Relaxed structures: P63mc InN(10-10) on C2/c BiO2(100)

3 cells of InN(10-10) on 2 of BiO2(100), with [0001] along [001]; the film is strained by −2.7% and −2.8% in the plane and +2.7% along its normal. The learned potential PET-MAD placed the film on the substrate, for up to three pairs of terminations. DFT then relaxed up to 6 Å on each side of the interface, with the rest of the substrate held and the rest of the film rigid, and the same atoms of each slab alone.

The interface (32 Bi, 48 In, 48 N and 64 O atoms), relaxed in r2SCAN+rVV10:
192
Lattice="0 5.5623 0 -10.3305 0 0 0 0 61.44" pbc="T T F"
Bi -6.634 1.939 6.916
Bi -1.469 1.939 6.916
O -9.929 1.126 7.447
O -4.764 1.126 7.447
O -5.696 3.796 7.385
O -0.531 3.796 7.385
O -7.973 3.048 8.412
O -2.808 3.048 8.412
O -7.32 0.514 8.529
O -2.155 0.514 8.529
Bi -6.4 4.289 9.241
Bi -1.234 4.289 9.241
Bi -9.096 1.476 9.291
Bi -3.931 1.476 9.291
O -9.949 5.327 10.132
O -4.784 5.327 10.132
O -5.487 2.612 10.176
O -0.322 2.612 10.176
O -7.3 4.745 11.05
O -2.135 4.745 11.05
O -8.207 1.957 11.105
O -3.041 1.957 11.105
Bi -6.528 1.066 12.185
Bi -1.363 1.066 12.185
Bi -8.968 3.847 12.185
Bi -3.802 3.847 12.185
O -8.186 0.163 13.28
O -3.021 0.163 13.28
O -7.31 2.945 13.28
O -2.144 2.945 13.28
O -9.996 2.335 14.254
O -4.831 2.335 14.254
O -5.499 5.116 14.254
O -0.334 5.116 14.254
Bi -9.039 0.657 15.114
Bi -3.874 0.657 15.114
Bi -6.457 3.438 15.114
Bi -1.291 3.438 15.114
O -7.414 1.76 15.974
O -2.249 1.76 15.974
O -8.082 4.541 15.974
O -2.917 4.541 15.974
O -9.892 1.15 16.947
O -4.727 1.15 16.947
O -5.604 3.931 16.947
O -0.438 3.931 16.947
Bi -6.385 0.247 18.043
Bi -1.22 0.247 18.043
Bi -9.111 3.028 18.043
Bi -3.946 3.028 18.043
O -5.604 2.126 19.139
O -0.438 2.126 19.139
O -9.892 4.907 19.139
O -4.727 4.907 19.139
O -8.082 1.516 20.113
O -2.917 1.516 20.113
O -7.414 4.297 20.113
O -2.249 4.297 20.113
Bi -6.457 2.619 20.973
Bi -1.291 2.619 20.973
Bi -9.039 5.4 20.973
Bi -3.874 5.4 20.973
O -5.499 0.941 21.832
O -0.334 0.941 21.832
O -9.996 3.722 21.832
O -4.831 3.722 21.832
O -8.186 0.331 22.806
O -3.021 0.331 22.806
O -7.31 3.112 22.806
O -2.144 3.112 22.806
Bi -8.968 2.209 23.902
Bi -3.802 2.209 23.902
Bi -6.528 4.991 23.902
Bi -1.363 4.991 23.902
O -2.196 1.264 24.94
O -3.046 4.093 24.997
O -7.19 1.328 25.102
O -8.101 4.047 25.107
O -9.921 0.769 25.73
O -0.387 3.449 25.653
O -5.432 3.563 26.136
O -4.689 0.706 26.184
Bi -1.152 1.805 26.605
Bi -9.189 4.545 26.842
Bi -6.296 1.841 26.936
Bi -3.745 4.56 26.898
O -2.029 0.108 27.523
O -2.723 2.865 27.57
O -7.818 2.964 27.927
O -7.462 0.341 27.968
O -0.152 2.158 28.435
O -5.293 2.133 28.719
O -4.219 4.948 29.04
Bi -8.701 1.516 29.201
Bi -3.4 1.461 29.246
O -9.342 5.101 29.816
N -7.853 2.184 31.102
In -4.26 4.283 31.056
In -7.851 4.354 31.186
In -0.653 4.362 31.23
N -4.186 2.196 31.303
N -0.726 2.256 31.285
In -5.992 1.537 32.111
N -6.026 4.945 32.103
N -2.512 5.005 32.151
In -2.436 1.601 32.343
In -9.476 1.563 32.467
N -9.385 4.997 32.535
N -6.006 2.168 34.204
In -5.983 4.324 34.23
In -2.541 4.353 34.261
N -2.539 2.212 34.386
N -9.401 2.198 34.48
In -9.416 4.325 34.503
In -7.64 1.54 35.444
In -4.293 1.56 35.398
N -4.278 4.963 35.381
In -0.838 1.549 35.465
N -7.622 4.963 35.456
N -0.873 4.975 35.458
N -7.702 2.189 37.477
N -4.258 2.189 37.477
N -0.815 2.189 37.477
In -7.702 4.333 37.488
In -4.258 4.333 37.488
In -0.815 4.333 37.488
In -9.424 1.553 38.576
In -5.98 1.553 38.576
In -2.537 1.553 38.576
N -9.423 4.971 38.586
N -5.98 4.971 38.586
N -2.536 4.971 38.586
N -9.423 2.189 40.625
N -5.98 2.189 40.625
N -2.536 2.189 40.625
In -9.423 4.333 40.636
In -5.98 4.333 40.636
In -2.536 4.333 40.636
In -7.702 1.553 41.724
In -4.258 1.553 41.724
In -0.815 1.553 41.724
N -7.702 4.971 41.734
N -4.258 4.971 41.734
N -0.815 4.971 41.734
N -7.702 2.189 43.773
N -4.258 2.189 43.773
N -0.815 2.189 43.773
In -7.702 4.333 43.784
In -4.258 4.333 43.784
In -0.815 4.333 43.784
In -9.424 1.553 44.872
In -5.98 1.553 44.872
In -2.537 1.553 44.872
N -9.423 4.971 44.882
N -5.98 4.971 44.882
N -2.536 4.971 44.882
N -9.423 2.189 46.921
N -5.98 2.189 46.921
N -2.536 2.189 46.921
In -9.423 4.333 46.931
In -5.98 4.333 46.931
In -2.536 4.333 46.931
In -7.702 1.553 48.02
In -4.258 1.553 48.02
In -0.815 1.553 48.02
N -7.702 4.971 48.03
N -4.258 4.971 48.03
N -0.815 4.971 48.03
N -7.703 2.201 50.064
N -4.26 2.201 50.064
N -0.816 2.201 50.064
In -7.702 4.348 50.089
In -4.259 4.348 50.089
In -0.815 4.348 50.089
In -9.425 1.534 51.109
In -5.981 1.534 51.109
In -2.538 1.534 51.109
N -9.424 4.961 51.191
N -5.981 4.961 51.191
N -2.537 4.961 51.191
N -9.425 2.206 53.197
N -5.982 2.206 53.197
N -2.538 2.206 53.197
In -9.422 4.333 53.304
In -5.979 4.333 53.304
In -2.535 4.333 53.304
In -7.703 1.355 54.036
In -4.26 1.355 54.036
In -0.816 1.355 54.036
N -7.702 4.913 54.361
N -4.259 4.913 54.361
N -0.815 4.913 54.361

The strained slab of P63mc InN(10-10) alone (48 In and 48 N atoms), relaxed in r2SCAN+rVV10:
96
Lattice="0 5.5623 0 -10.3305 0 0 0 0 38.4" pbc="T T F"
N -7.592 2.121 7.594
N -4.149 2.121 7.594
N -0.706 2.121 7.594
In -7.593 4.139 7.883
In -4.15 4.139 7.883
In -0.706 4.139 7.883
In -9.314 1.543 8.65
In -5.871 1.543 8.65
In -2.427 1.543 8.65
N -9.315 4.976 8.755
N -5.871 4.976 8.755
N -2.428 4.976 8.755
N -9.315 2.166 10.767
N -5.871 2.166 10.767
N -2.428 2.166 10.767
In -9.315 4.302 10.832
In -5.871 4.302 10.832
In -2.428 4.302 10.832
In -7.593 1.551 11.863
In -4.149 1.551 11.863
In -0.706 1.551 11.863
N -7.593 4.966 11.891
N -4.15 4.966 11.891
N -0.706 4.966 11.891
N -7.593 2.177 13.923
N -4.149 2.177 13.923
N -0.706 2.177 13.923
In -7.592 4.321 13.934
In -4.149 4.321 13.934
In -0.705 4.321 13.934
In -9.314 1.54 15.022
In -5.871 1.54 15.022
In -2.427 1.54 15.022
N -9.314 4.959 15.032
N -5.871 4.959 15.032
N -2.427 4.959 15.032
N -9.314 2.177 17.071
N -5.871 2.177 17.071
N -2.427 2.177 17.071
In -9.314 4.321 17.082
In -5.871 4.321 17.082
In -2.427 4.321 17.082
In -7.593 1.54 18.17
In -4.149 1.54 18.17
In -0.706 1.54 18.17
N -7.592 4.959 18.18
N -4.149 4.959 18.18
N -0.705 4.959 18.18
N -7.593 2.177 20.219
N -4.149 2.177 20.219
N -0.706 2.177 20.219
In -7.592 4.321 20.23
In -4.149 4.321 20.23
In -0.705 4.321 20.23
In -9.314 1.54 21.318
In -5.871 1.54 21.318
In -2.427 1.54 21.318
N -9.314 4.959 21.328
N -5.871 4.959 21.328
N -2.427 4.959 21.328
N -9.314 2.177 23.367
N -5.871 2.177 23.367
N -2.427 2.177 23.367
In -9.314 4.321 23.378
In -5.871 4.321 23.378
In -2.427 4.321 23.378
In -7.593 1.54 24.466
In -4.149 1.54 24.466
In -0.706 1.54 24.466
N -7.592 4.959 24.476
N -4.149 4.959 24.476
N -0.705 4.959 24.476
N -7.594 2.188 26.51
N -4.15 2.188 26.51
N -0.707 2.188 26.51
In -7.593 4.335 26.535
In -4.15 4.335 26.535
In -0.706 4.335 26.535
In -9.316 1.521 27.555
In -5.872 1.521 27.555
In -2.429 1.521 27.555
N -9.315 4.948 27.637
N -5.872 4.948 27.637
N -2.428 4.948 27.637
N -9.316 2.193 29.643
N -5.872 2.193 29.643
N -2.429 2.193 29.643
In -9.313 4.321 29.75
In -5.87 4.321 29.75
In -2.426 4.321 29.75
In -7.594 1.343 30.482
In -4.151 1.343 30.482
In -0.707 1.343 30.482
N -7.593 4.901 30.807
N -4.149 4.901 30.807
N -0.706 4.901 30.807
